Relaxed structures: LaScNi2Sn2

In LaScNi2Sn2, every Sn atom was replaced by Al or Ga. Each began in the structure of LaScNi2Sn2, and the atoms and the lattice relaxed within its symmetry.

LaScNi2Sn2 (P-3m1), relaxed in SOGGA (VASP):
{"group": "P-3m1", "cell": {"a": 4.408, "c": 7.177}, "sites": [["La", "1a", 0, 0, 0], ["Ni", "2d", "1/3", "2/3", 0.3285], ["Sc", "1b", 0, 0, 0.5], ["Sn", "2d", "1/3", "2/3", 0.712]]}

LaScNi2Sn2 (P-3m1), relaxed in LDA (GPAW):
{"group": "P-3m1", "cell": {"a": 4.36, "c": 7.162}, "sites": [["La", "1a", 0, 0, 0], ["Ni", "2d", "1/3", "2/3", 0.3308], ["Sc", "1b", 0, 0, 0.5], ["Sn", "2d", "1/3", "2/3", 0.7111]]}

LaScNi2Sn2 (P-3m1), relaxed in SCAN (VASP):
{"group": "P-3m1", "cell": {"a": 4.418, "c": 7.306}, "sites": [["La", "1a", 0, 0, 0], ["Ni", "2d", "1/3", "2/3", 0.3288], ["Sc", "1b", 0, 0, 0.5], ["Sn", "2d", "1/3", "2/3", 0.7101]]}

LaScNi2Sn2 (P-3m1), relaxed in HISS+SOC (our DFT code):
{"group": "P-3m1", "cell": {"a": 4.433, "c": 7.31}, "sites": [["La", "1a", 0, 0, 0], ["Ni", "2d", "1/3", "2/3", 0.3317], ["Sc", "1b", 0, 0, 0.5], ["Sn", "2d", "1/3", "2/3", 0.707]]}

LaScNi2Sn2 (P-3m1), relaxed in WC (SIESTA):
{"group": "P-3m1", "cell": {"a": 4.419, "c": 7.221}, "sites": [["La", "1a", 0, 0, 0], ["Ni", "2d", "1/3", "2/3", 0.3317], ["Sc", "1b", 0, 0, 0.5], ["Sn", "2d", "1/3", "2/3", 0.7144]]}

LaScNi2Al2 (P-3m1), relaxed in PBEsol (our DFT code):
{"group": "P-3m1", "cell": {"a": 4.312, "c": 6.834}, "sites": [["Al", "2d", "1/3", "2/3", 0.691], ["La", "1a", 0, 0, 0], ["Ni", "2d", "1/3", "2/3", 0.3116], ["Sc", "1b", 0, 0, 0.5]]}

LaScNi2Al2 (P-3m1), relaxed in SOGGA (VASP):
{"group": "P-3m1", "cell": {"a": 4.313, "c": 6.781}, "sites": [["Al", "2d", "1/3", "2/3", 0.6915], ["La", "1a", 0, 0, 0], ["Ni", "2d", "1/3", "2/3", 0.3102], ["Sc", "1b", 0, 0, 0.5]]}

LaScNi2Al2 (P-3m1), relaxed in LDA (GPAW):
{"group": "P-3m1", "cell": {"a": 4.261, "c": 6.787}, "sites": [["Al", "2d", "1/3", "2/3", 0.6906], ["La", "1a", 0, 0, 0], ["Ni", "2d", "1/3", "2/3", 0.3125], ["Sc", "1b", 0, 0, 0.5]]}

LaScNi2Al2 (P-3m1), relaxed in SCAN (VASP):
{"group": "P-3m1", "cell": {"a": 4.315, "c": 6.954}, "sites": [["Al", "2d", "1/3", "2/3", 0.6873], ["La", "1a", 0, 0, 0], ["Ni", "2d", "1/3", "2/3", 0.3202], ["Sc", "1b", 0, 0, 0.5]]}

LaScNi2Al2 (P-3m1), relaxed in HSE06 (our DFT code):
{"group": "P-3m1", "cell": {"a": 4.362, "c": 6.875}, "sites": [["Al", "2d", "1/3", "2/3", 0.6864], ["La", "1a", 0, 0, 0], ["Ni", "2d", "1/3", "2/3", 0.3122], ["Sc", "1b", 0, 0, 0.5]]}

LaScNi2Al2 (P-3m1), relaxed in HISS+SOC (our DFT code):
{"group": "P-3m1", "cell": {"a": 4.356, "c": 6.882}, "sites": [["Al", "2d", "1/3", "2/3", 0.6843], ["La", "1a", 0, 0, 0], ["Ni", "2d", "1/3", "2/3", 0.3144], ["Sc", "1b", 0, 0, 0.5]]}

LaScNi2Al2 (P-3m1), relaxed in WC (SIESTA):
{"group": "P-3m1", "cell": {"a": 4.308, "c": 6.847}, "sites": [["Al", "2d", "1/3", "2/3", 0.6927], ["La", "1a", 0, 0, 0], ["Ni", "2d", "1/3", "2/3", 0.3121], ["Sc", "1b", 0, 0, 0.5]]}

LaScNi2Ga2 (P-3m1), relaxed in SOGGA (VASP):
{"group": "P-3m1", "cell": {"a": 4.248, "c": 6.773}, "sites": [["Ga", "2d", "1/3", "2/3", 0.6974], ["La", "1a", 0, 0, 0], ["Ni", "2d", "1/3", "2/3", 0.3087], ["Sc", "1b", 0, 0, 0.5]]}

LaScNi2Ga2 (P-3m1), relaxed in LDA (GPAW):
{"group": "P-3m1", "cell": {"a": 4.205, "c": 6.765}, "sites": [["Ga", "2d", "1/3", "2/3", 0.6965], ["La", "1a", 0, 0, 0], ["Ni", "2d", "1/3", "2/3", 0.31], ["Sc", "1b", 0, 0, 0.5]]}

LaScNi2Ga2 (P-3m1), relaxed in SCAN (VASP):
{"group": "P-3m1", "cell": {"a": 4.247, "c": 6.959}, "sites": [["Ga", "2d", "1/3", "2/3", 0.6946], ["La", "1a", 0, 0, 0], ["Ni", "2d", "1/3", "2/3", 0.3115], ["Sc", "1b", 0, 0, 0.5]]}

LaScNi2Ga2 (P-3m1), relaxed in HSE06 (our DFT code):
{"group": "P-3m1", "cell": {"a": 4.314, "c": 6.852}, "sites": [["Ga", "2d", "1/3", "2/3", 0.6941], ["La", "1a", 0, 0, 0], ["Ni", "2d", "1/3", "2/3", 0.3096], ["Sc", "1b", 0, 0, 0.5]]}

LaScNi2Ga2 (P-3m1), relaxed in HISS+SOC (our DFT code):
{"group": "P-3m1", "cell": {"a": 4.305, "c": 6.844}, "sites": [["Ga", "2d", "1/3", "2/3", 0.6922], ["La", "1a", 0, 0, 0], ["Ni", "2d", "1/3", "2/3", 0.3105], ["Sc", "1b", 0, 0, 0.5]]}

LaScNi2Ga2 (P-3m1), relaxed in WC (SIESTA):
{"group": "P-3m1", "cell": {"a": 4.25, "c": 6.838}, "sites": [["Ga", "2d", "1/3", "2/3", 0.6984], ["La", "1a", 0, 0, 0], ["Ni", "2d", "1/3", "2/3", 0.3082], ["Sc", "1b", 0, 0, 0.5]]}

LaScNi2Ga2 (P-3m1), held on the lattice of LaScNi2Sn2, relaxed in r2SCAN (our DFT code) (doubtful: a control may not isolate what it is meant to, or may not be quite as described):
{"group": "P-3m1", "cell": {"a": 4.444, "c": 7.345}, "sites": [["Ga", "2d", "1/3", "2/3", 0.7058], ["La", "1a", 0, 0, 0], ["Ni", "2d", "1/3", "2/3", 0.3743], ["Sc", "1b", 0, 0, 0.5]]}

LaScNi2Ga2 (P-3m1), held on the lattice of LaScNi2Sn2, relaxed in PBEsol (our DFT code) (doubtful: a control may not isolate what it is meant to, or may not be quite as described):
{"group": "P-3m1", "cell": {"a": 4.414, "c": 7.218}, "sites": [["Ga", "2d", "1/3", "2/3", 0.6916], ["La", "1a", 0, 0, 0], ["Ni", "2d", "1/3", "2/3", 0.3244], ["Sc", "1b", 0, 0, 0.5]]}

LaScNi2Ga2 (P-3m1), held on the lattice of LaScNi2Sn2, relaxed in SOGGA (VASP) (doubtful: a control may not isolate what it is meant to, or may not be quite as described):
{"group": "P-3m1", "cell": {"a": 4.408, "c": 7.176}, "sites": [["Ga", "2d", "1/3", "2/3", 0.6917], ["La", "1a", 0, 0, 0], ["Ni", "2d", "1/3", "2/3", 0.3244], ["Sc", "1b", 0, 0, 0.5]]}

LaScNi2Ga2 (P-3m1), held on the lattice of LaScNi2Sn2, relaxed in LDA (GPAW) (doubtful: a control may not isolate what it is meant to, or may not be quite as described):
{"group": "P-3m1", "cell": {"a": 4.36, "c": 7.162}, "sites": [["Ga", "2d", "1/3", "2/3", 0.704], ["La", "1a", 0, 0, 0], ["Ni", "2d", "1/3", "2/3", 0.3618], ["Sc", "1b", 0, 0, 0.5]]}

LaScNi2Ga2 (P-3m1), held on the lattice of LaScNi2Sn2, relaxed in SCAN (VASP) (doubtful: a control may not isolate what it is meant to, or may not be quite as described):
{"group": "P-3m1", "cell": {"a": 4.418, "c": 7.305}, "sites": [["Ga", "2d", "1/3", "2/3", 0.7048], ["La", "1a", 0, 0, 0], ["Ni", "2d", "1/3", "2/3", 0.3714], ["Sc", "1b", 0, 0, 0.5]]}

LaScNi2Ga2 (P-3m1), held on the lattice of LaScNi2Sn2, relaxed in HSE06 (our DFT code) (doubtful: a control may not isolate what it is meant to, or may not be quite as described):
{"group": "P-3m1", "cell": {"a": 4.445, "c": 7.323}, "sites": [["Ga", "2d", "1/3", "2/3", 0.7061], ["La", "1a", 0, 0, 0], ["Ni", "2d", "1/3", "2/3", 0.3761], ["Sc", "1b", 0, 0, 0.5]]}

LaScNi2Ga2 (P-3m1), held on the lattice of LaScNi2Sn2, relaxed in HISS+SOC (our DFT code) (doubtful: a control may not isolate what it is meant to, or may not be quite as described):
{"group": "P-3m1", "cell": {"a": 4.433, "c": 7.311}, "sites": [["Ga", "2d", "1/3", "2/3", 0.7042], ["La", "1a", 0, 0, 0], ["Ni", "2d", "1/3", "2/3", 0.377], ["Sc", "1b", 0, 0, 0.5]]}

LaScNi2Ga2 (P-3m1), held on the lattice of LaScNi2Sn2, relaxed in WC (SIESTA) (doubtful: a control may not isolate what it is meant to, or may not be quite as described):
{"group": "P-3m1", "cell": {"a": 4.419, "c": 7.221}, "sites": [["Ga", "2d", "1/3", "2/3", 0.7108], ["La", "1a", 0, 0, 0], ["Ni", "2d", "1/3", "2/3", 0.3739], ["Sc", "1b", 0, 0, 0.5]]}
